Relaxed surfaces of BaRe2P2 (I4/mmm)

Miller indices refer to the conventional cell with roughly a = 4.0 Å, c = 12.7 Å. A slab's termination, or an adsorbate's site, needn't be the most stable one. Unless it was free, the lattice is the bulk crystal's, which may come from another functional.

A (001) slab (4 Ba, 8 P and 8 Re atoms), relaxed in r2SCAN:
20
Lattice="5.599 0 0 0 5.599 0 0 0 28.8508" pbc="T T F"
Ba 0 0 8.25
P 2.799 0 9.774
P 0 2.799 9.774
Re 1.405 1.405 11.16
Re 4.194 1.405 11.16
Re 1.405 4.194 11.16
Re 4.194 4.194 11.16
P 0 0 12.5
P 2.799 2.799 12.484
Ba 2.799 0 14.425
Ba 0 2.799 14.425
P 0 0 16.367
P 2.799 2.799 16.351
Re 1.394 1.394 17.691
Re 4.204 1.394 17.691
Re 1.394 4.204 17.691
Re 4.204 4.204 17.691
P 2.799 0 19.077
P 0 2.799 19.077
Ba 2.799 2.799 20.601

A (114) slab (12 Ba, 24 P and 24 Re atoms), relaxed in r2SCAN:
60
Lattice="9.0425 0 0 -3.4668 10.6478 0 0 0 28.5476" pbc="T T F"
Ba 0.248 0.076 7.929
P 2.21 9.541 8.683
P 3.816 4.209 8.751
Re 2.685 2.196 9.135
P 0.361 3.084 9.099
Re 1.715 5.139 9.131
Re 1.012 7.566 9.135
P -1.292 8.391 9.069
Re 0.075 10.46 9.134
Ba 6.307 2.259 9.89
Ba 4.689 7.225 9.861
P 3.249 1.056 11.122
Re 0.972 1.795 11.072
Re 0.05 4.468 11.075
P 1.518 6.387 11.089
Re -0.776 7.083 11.056
Re -1.593 9.767 11.053
P 5.151 10.486 11.204
P 6.802 5.181 11.289
Ba 2.103 9.499 12.131
Ba 3.756 4.189 12.218
P 0.657 3.176 13.015
P -1.06 8.467 13.009
Re 8.331 1.216 13.153
Re 7.44 3.92 13.218
Re 6.579 6.551 13.234
Re 5.722 9.226 13.166
P 6.077 1.974 13.369
P 4.331 7.307 13.441
Ba 2.984 0.939 14.278
Ba 1.234 6.323 14.27
P 5.462 10.602 15.106
P 7.184 5.287 15.178
Re 6.682 0.711 15.313
Re 5.82 3.341 15.33
Re 4.929 6.046 15.395
Re 4.072 8.683 15.382
P 3.561 4.086 15.533
P 1.811 9.443 15.539
Ba 0.462 3.073 16.33
Ba -1.352 8.411 16.417
P 6.458 2.08 17.259
P 4.642 7.424 17.344
P 0.969 6.206 17.426
Re 4.994 0.178 17.492
P 2.7 0.875 17.459
Re 4.168 2.793 17.472
Re 3.245 5.466 17.475
Re 2.344 8.142 17.494
Ba 8.571 0.036 18.686
Ba 6.953 5.002 18.658
Re 2.503 2.123 19.417
P 3.857 4.177 19.448
Re 1.533 5.066 19.412
Re 0.676 7.449 19.414
Re -0.261 10.343 19.413
P 2.043 9.518 19.479
P 0.402 3.052 19.796
P -1.459 8.368 19.864
Ba 3.969 7.186 20.618

A (116) slab (7 Ba, 14 P and 14 Re atoms), relaxed in r2SCAN:
35
Lattice="5.599 0 0 0 10.6355 0 0 0 26.4875" pbc="T T F"
P 0 5.189 7.822
Ba 0 2.041 8.105
P 0 8.833 8.24
Re 1.533 7.051 8.308
Re 4.066 7.051 8.308
P 2.799 2.874 9.498
Re 1.421 4.853 9.773
Re 4.178 4.853 9.773
Ba 2.799 10.11 9.858
P 2.799 6.754 10.251
P 0 0.701 11.291
Re 1.409 2.63 11.44
Re 4.19 2.63 11.44
Ba 0 7.961 11.59
P 0 4.551 11.689
P 2.799 9.208 13.114
Re 1.379 0.479 13.244
Re 4.22 0.479 13.244
Ba 2.799 5.797 13.244
P 2.799 2.385 13.373
P 0 7.043 14.798
Ba 0 3.632 14.897
Re 1.409 8.964 15.047
Re 4.19 8.964 15.047
P 0 0.257 15.196
P 2.799 4.84 16.237
Ba 2.799 1.484 16.63
Re 1.421 6.74 16.714
Re 4.178 6.74 16.714
P 2.799 8.719 16.989
P 0 2.76 18.248
Re 1.533 4.542 18.18
Re 4.066 4.542 18.18
Ba 0 9.552 18.383
P 0 6.404 18.666

A (114) slab (6 Ba, 12 P and 12 Re atoms), relaxed in r2SCAN with the first 10 atoms held:
30
Lattice="5.599 0 0 2.7995 8.5982 0 0 0 27.682" pbc="T T F"
P 2.799 8.437 12.149
Re 4.199 6.517 12.346
Re 6.999 6.517 12.346
P 2.799 4.597 12.543
Ba 2.799 1.306 13.408
P 5.599 6.614 14.274
Re 4.199 4.694 14.47
Re 6.999 4.694 14.47
P 5.599 2.774 14.667
Ba 2.799 8.082 15.533
P 5.599 3.156 7.92
P 2.799 8.137 8.234
Re 1.53 1.447 8.297
Re 4.069 1.447 8.297
Ba 2.799 4.978 8.812
Re 4.227 8.261 10.218
Re 6.971 8.261 10.218
P 2.799 1.645 10.259
P 5.599 6.288 10.404
Ba 5.599 3.109 11.288
P 2.799 4.824 16.408
P 2.799 0.971 16.615
Re 1.389 2.891 16.622
Re 4.21 2.891 16.622
Ba 5.599 6.317 17.611
Re 1.541 1.047 18.605
Re 4.058 1.047 18.605
P 5.599 2.97 18.599
P 2.799 7.905 19.048
Ba 2.799 4.112 19.693

A (215) slab (8 Ba, 16 P and 16 Re atoms), relaxed in r2SCAN:
40
Lattice="8.8527 0 0 -4.4264 7.885 0 0 0 26.7894" pbc="T T F"
P -0.742 3.342 7.979
Ba 5.643 0.806 8.159
Re -2.51 4.778 8.253
P -1.655 6.956 8.586
P 4.182 4.252 8.861
Re 0.163 5.297 8.874
Ba 1.685 1.951 9.585
Re 2.492 5.68 9.552
Re 5.255 6.149 10.06
P 3.542 7.853 10.104
Re -0.936 6.796 10.832
P 0.772 5.152 11.134
Ba 7.068 3.055 11.221
P 4.412 0.996 11.477
Re 1.757 7.264 11.599
P -2.681 6.064 12.288
Re 4.442 7.678 12.296
Ba 3.544 3.972 12.584
P 0.865 1.891 12.999
Re 2.703 0.307 13.054
Re 5.264 0.754 13.735
P 2.676 7.054 13.79
Ba -0.003 4.973 14.206
Re 7.952 1.267 14.493
P 6.222 2.881 14.501
Re 1.784 1.682 15.19
P 3.556 0.064 15.313
Ba 5.326 5.891 15.568
P 2.769 3.794 15.655
Re 4.477 2.149 15.957
P -0.001 1.092 16.685
Re 7.139 2.797 16.729
Re 1.049 3.265 17.238
Ba 1.856 6.995 17.204
Re 3.378 3.648 17.916
P -0.641 4.693 17.929
P 5.196 1.989 18.204
Re 6.051 4.168 18.537
Ba 2.324 0.254 18.63
P 4.283 5.603 18.811

A (215) slab (16 Ba, 32 P and 32 Re atoms), relaxed in r2SCAN:
80
Lattice="9.0425 0 0 -0.3755 15.4391 0 0 0 27.522" pbc="T T F"
Ba 8.819 0.016 7.982
P 8.766 3.206 8.179
P 3.884 10.944 8.342
Re 6.49 2.257 8.455
Re 1.642 10.102 8.627
P 2.972 14.691 8.922
P 7.795 6.966 8.997
Re 5.501 0.133 9.151
Re 0.865 7.882 9.219
Ba 2.731 2.605 9.32
Ba 6.877 10.129 9.257
Re -0.043 5.111 9.577
P 2.214 5.899 9.581
Re 4.16 12.862 9.677
P 6.439 13.578 9.665
Re 8.076 2.575 10.372
Ba 5.324 5.397 10.558
Re 3.319 10.275 10.551
P 5.802 1.902 10.681
P 1.042 9.597 10.814
Ba 0.543 12.88 10.866
Re 7.162 0.01 11.232
P 0.416 0.782 11.175
Re 2.503 7.709 11.255
P 4.792 8.518 11.273
P 8.373 4.51 11.791
Re 1.626 5.229 11.839
P 3.647 12.216 11.92
Re 5.937 12.903 11.915
Ba 3.486 0.051 12.344
Ba 7.84 7.785 12.382
Re 0.727 2.696 12.599
P 3 3.4 12.573
Re 5.049 10.407 12.728
P 7.322 11.097 12.695
Re 8.873 0.131 13.398
P 1.882 7.035 13.449
P 6.232 14.758 13.421
Re 4.151 7.857 13.471
Ba 6.074 2.74 13.678
Ba 1.351 10.35 13.844
Re 3.273 5.234 14.051
P 5.543 6.055 14.073
Re 7.594 12.96 14.124
P 0.817 13.771 14.101
P 0.103 1.994 14.827
Re 2.376 2.684 14.794
P 4.425 9.691 14.949
Re 6.698 10.395 14.923
Ba 8.627 5.306 15.14
Ba 3.938 13.039 15.178
Re 1.488 0.188 15.607
P 3.778 0.875 15.602
Re 5.799 7.861 15.683
P 8.094 8.581 15.731
P 2.633 4.573 16.249
Re 4.921 5.382 16.267
P 7.009 12.309 16.347
Re 0.262 13.081 16.29
Ba 6.881 0.211 16.656
P 6.383 3.493 16.708
P 1.623 11.189 16.841
Re 4.106 2.816 16.971
Ba 2.1 7.694 16.964
Re 8.391 10.516 17.15
Re 3.265 0.229 17.845
P 5.21 7.192 17.941
Re 7.468 7.98 17.945
P 0.61 14.952 17.857
Ba 4.694 10.486 18.202
Ba 0.548 2.962 18.265
Re 6.56 5.209 18.303
Re 1.923 12.958 18.371
P 8.672 6.125 18.525
P 4.077 13.839 18.6
Re 5.783 2.989 18.895
Re 0.935 10.834 19.067
P 3.541 2.147 19.18
P 7.701 9.885 19.343
Ba 7.648 13.075 19.54

A (103) slab (5 Ba, 10 P and 10 Re atoms), relaxed in r2SCAN:
25
Lattice="3.9591 0 0 -1.9795 8.8232 0 0 0 28.9762" pbc="T T F"
P 0 8.672 8.414
Re 1.98 2.231 8.458
P 0 3.439 8.462
Ba 1.98 6.155 8.687
Re 0 1.038 9.392
Re 0 8.528 10.818
P 0 6.194 11.353
Ba 1.98 3.44 11.588
P 0 0.702 11.753
Re 1.98 7.185 12.253
Re 0 5.897 13.728
P 0 3.599 14.358
Ba 1.98 0.829 14.488
P 1.98 6.882 14.618
Re 1.98 4.585 15.248
Re 0 3.296 16.723
P 0 0.956 17.223
Ba 0 7.041 17.389
P 1.98 4.288 17.623
Re 1.98 1.953 18.158
Re 0 0.62 19.584
Ba 0 4.327 20.29
P 1.98 7.042 20.515
Re 0 8.251 20.518
P 1.98 1.809 20.563
